Relaxed surfaces of TaPd2Cu (Pmmn)

Miller indices refer to the conventional cell with roughly a = 4.6 Å, b = 5.5 Å, c = 4.8 Å. A slab's termination, or an adsorbate's site, needn't be the most stable one. Unless it was free, the lattice is the bulk crystal's, which may come from another functional.

A (001) slab (4 Cu, 8 Pd and 4 Ta atoms), relaxed in RPBE:
16
Lattice="4.6148 0 0 0 5.5285 0 0 0 22.7928" pbc="T T F"
Pd 1.154 0.004 7.491
Pd 1.154 2.761 7.491
Cu 3.461 4.146 8.108
Ta 3.461 1.382 8.289
Ta 1.154 4.146 9.708
Cu 1.154 1.382 9.873
Pd 3.461 2.77 10.541
Pd 3.461 5.522 10.541
Pd 1.154 0.006 12.252
Pd 1.154 2.758 12.252
Cu 3.461 4.146 12.92
Ta 3.461 1.382 13.085
Ta 1.154 4.146 14.503
Cu 1.154 1.382 14.685
Pd 3.461 2.768 15.302
Pd 3.461 5.525 15.302

A (001) slab with H added as an adsorbate (8 Cu, 1 H, 16 Pd and 8 Ta atoms), relaxed in RPBE with the first 16 atoms held:
33
Lattice="4.6148 5.5285 0 -4.6148 5.5285 0 0 0 22.7928" pbc="T T F"
Pd 1.154 2.761 6.241
Pd -3.461 5.532 6.241
Pd 1.154 5.532 6.241
Pd 1.154 8.289 6.241
Cu -1.154 4.146 6.858
Cu 3.461 4.146 6.858
Ta -1.154 1.382 7.039
Ta -1.154 6.911 7.039
Ta -3.461 4.146 8.458
Ta 1.154 4.146 8.458
Cu 1.154 1.382 8.623
Cu 1.154 6.911 8.623
Pd -1.154 2.77 9.291
Pd -1.154 5.522 9.291
Pd 3.461 5.522 9.291
Pd -1.154 8.299 9.291
Pd 1.149 2.76 11.004
Pd -3.46 5.532 10.992
Pd 1.149 5.533 11.004
Pd 1.154 8.29 10.992
Cu -1.161 4.146 11.664
Cu 3.445 4.146 11.677
Ta -1.15 1.388 11.821
Ta -1.15 6.905 11.821
Ta 1.133 9.675 13.248
Ta 1.157 4.146 13.318
Cu 1.127 1.372 13.405
Cu 1.127 6.92 13.405
Pd -1.171 2.774 14.048
Pd -1.171 5.518 14.048
Pd 3.471 5.53 14.074
Pd -1.144 8.291 14.074
H 2.315 4.146 14.904

A (001) slab with H added as an adsorbate (8 Cu, 1 H, 16 Pd and 8 Ta atoms), relaxed in RPBE with the first 16 atoms held:
33
Lattice="4.6148 5.5285 0 -4.6148 5.5285 0 0 0 22.7928" pbc="T T F"
Pd 1.154 2.761 6.241
Pd -3.461 5.532 6.241
Pd 1.154 5.532 6.241
Pd 1.154 8.289 6.241
Cu -1.154 4.146 6.858
Cu 3.461 4.146 6.858
Ta -1.154 1.382 7.039
Ta -1.154 6.911 7.039
Ta -3.461 4.146 8.458
Ta 1.154 4.146 8.458
Cu 1.154 1.382 8.623
Cu 1.154 6.911 8.623
Pd -1.154 2.77 9.291
Pd -1.154 5.522 9.291
Pd 3.461 5.522 9.291
Pd -1.154 8.299 9.291
Pd 1.15 2.749 11.024
Pd -3.458 5.538 11.026
Pd 1.154 5.526 10.984
Pd 1.158 8.291 10.988
Cu -1.142 4.155 11.661
Cu -1.135 9.68 11.671
Ta -1.132 6.919 11.827
Ta 3.432 6.916 11.792
Ta -3.405 4.144 13.28
Ta 1.168 4.182 13.257
Cu 1.186 6.923 13.431
Cu -3.435 6.932 13.464
Pd -1.165 2.787 14.036
Pd 3.431 5.535 14.043
Pd -1.124 8.307 14.029
Pd -1.077 5.535 14.064
H -3.967 5.597 14.519

A (001) slab with H added as an adsorbate (8 Cu, 1 H, 16 Pd and 8 Ta atoms), relaxed in RPBE with the first 16 atoms held:
33
Lattice="4.6148 5.5285 0 -4.6148 5.5285 0 0 0 22.7928" pbc="T T F"
Pd 1.154 2.761 6.241
Pd -3.461 5.532 6.241
Pd 1.154 5.532 6.241
Pd 1.154 8.289 6.241
Cu -1.154 4.146 6.858
Cu 3.461 4.146 6.858
Ta -1.154 1.382 7.039
Ta -1.154 6.911 7.039
Ta -3.461 4.146 8.458
Ta 1.154 4.146 8.458
Cu 1.154 1.382 8.623
Cu 1.154 6.911 8.623
Pd -1.154 2.77 9.291
Pd -1.154 5.522 9.291
Pd 3.461 5.522 9.291
Pd -1.154 8.299 9.291
Pd 1.154 2.749 11.025
Pd -3.461 5.538 11.027
Pd 1.154 5.527 10.979
Pd 1.154 8.291 10.988
Cu -1.148 4.137 11.669
Cu -1.159 9.665 11.669
Ta -1.123 6.904 11.809
Ta 3.43 6.904 11.809
Ta 1.154 4.14 13.277
Ta 1.154 9.622 13.264
Cu 1.154 6.887 13.435
Cu -3.461 6.855 13.454
Pd -1.13 5.503 14.026
Pd 3.438 5.503 14.026
Pd -1.202 2.757 14.06
Pd -1.105 8.286 14.06
H 1.154 2.653 14.546

A (001) slab with H added as an adsorbate (8 Cu, 1 H, 16 Pd and 8 Ta atoms), relaxed in RPBE with the first 16 atoms held:
33
Lattice="4.6148 5.5285 0 -4.6148 5.5285 0 0 0 22.7928" pbc="T T F"
Pd 1.154 2.761 6.241
Pd -3.461 5.532 6.241
Pd 1.154 5.532 6.241
Pd 1.154 8.289 6.241
Cu -1.154 4.146 6.858
Cu 3.461 4.146 6.858
Ta -1.154 1.382 7.039
Ta -1.154 6.911 7.039
Ta -3.461 4.146 8.458
Ta 1.154 4.146 8.458
Cu 1.154 1.382 8.623
Cu 1.154 6.911 8.623
Pd -1.154 2.77 9.291
Pd -1.154 5.522 9.291
Pd 3.461 5.522 9.291
Pd -1.154 8.299 9.291
Pd 1.154 2.755 10.982
Pd -3.461 5.53 10.995
Pd 1.154 5.538 10.982
Pd 1.154 8.291 10.995
Cu -1.135 4.146 11.68
Cu 3.443 4.146 11.68
Ta -1.154 1.382 11.832
Ta -1.154 6.911 11.832
Ta -3.461 4.146 13.248
Ta 1.154 4.146 13.324
Cu -3.461 6.909 13.399
Cu 1.154 6.912 13.399
Pd -1.172 2.767 14.062
Pd -1.172 5.526 14.062
Pd 3.479 5.526 14.062
Pd -1.136 8.295 14.062
H 1.154 4.146 15.148

A (001) slab with OH added as an adsorbate (8 Cu, 1 H, 1 O, 16 Pd and 8 Ta atoms), relaxed in RPBE with the first 16 atoms held:
34
Lattice="4.6148 5.5285 0 -4.6148 5.5285 0 0 0 22.7928" pbc="T T F"
Pd 1.154 2.761 6.241
Pd -3.461 5.532 6.241
Pd 1.154 5.532 6.241
Pd 1.154 8.289 6.241
Cu -1.154 4.146 6.858
Cu 3.461 4.146 6.858
Ta -1.154 1.382 7.039
Ta -1.154 6.911 7.039
Ta -3.461 4.146 8.458
Ta 1.154 4.146 8.458
Cu 1.154 1.382 8.623
Cu 1.154 6.911 8.623
Pd -1.154 2.77 9.291
Pd -1.154 5.522 9.291
Pd 3.461 5.522 9.291
Pd -1.154 8.299 9.291
Pd 1.154 2.771 11.007
Pd -3.46 5.528 10.981
Pd 1.154 5.518 11.016
Pd 1.154 8.291 10.983
Cu -1.11 4.147 11.684
Cu 3.42 4.147 11.684
Ta -1.152 1.384 11.785
Ta -1.153 6.913 11.785
Ta -3.46 4.148 13.219
Cu 1.155 1.409 13.379
Cu 1.155 6.896 13.379
Ta 1.155 4.161 13.534
Pd -1.213 2.755 14.018
Pd -1.224 5.547 14.015
Pd 3.534 5.547 14.016
Pd -1.091 8.283 14.019
O 1.157 4.139 15.491
H 1.161 4.962 16.008
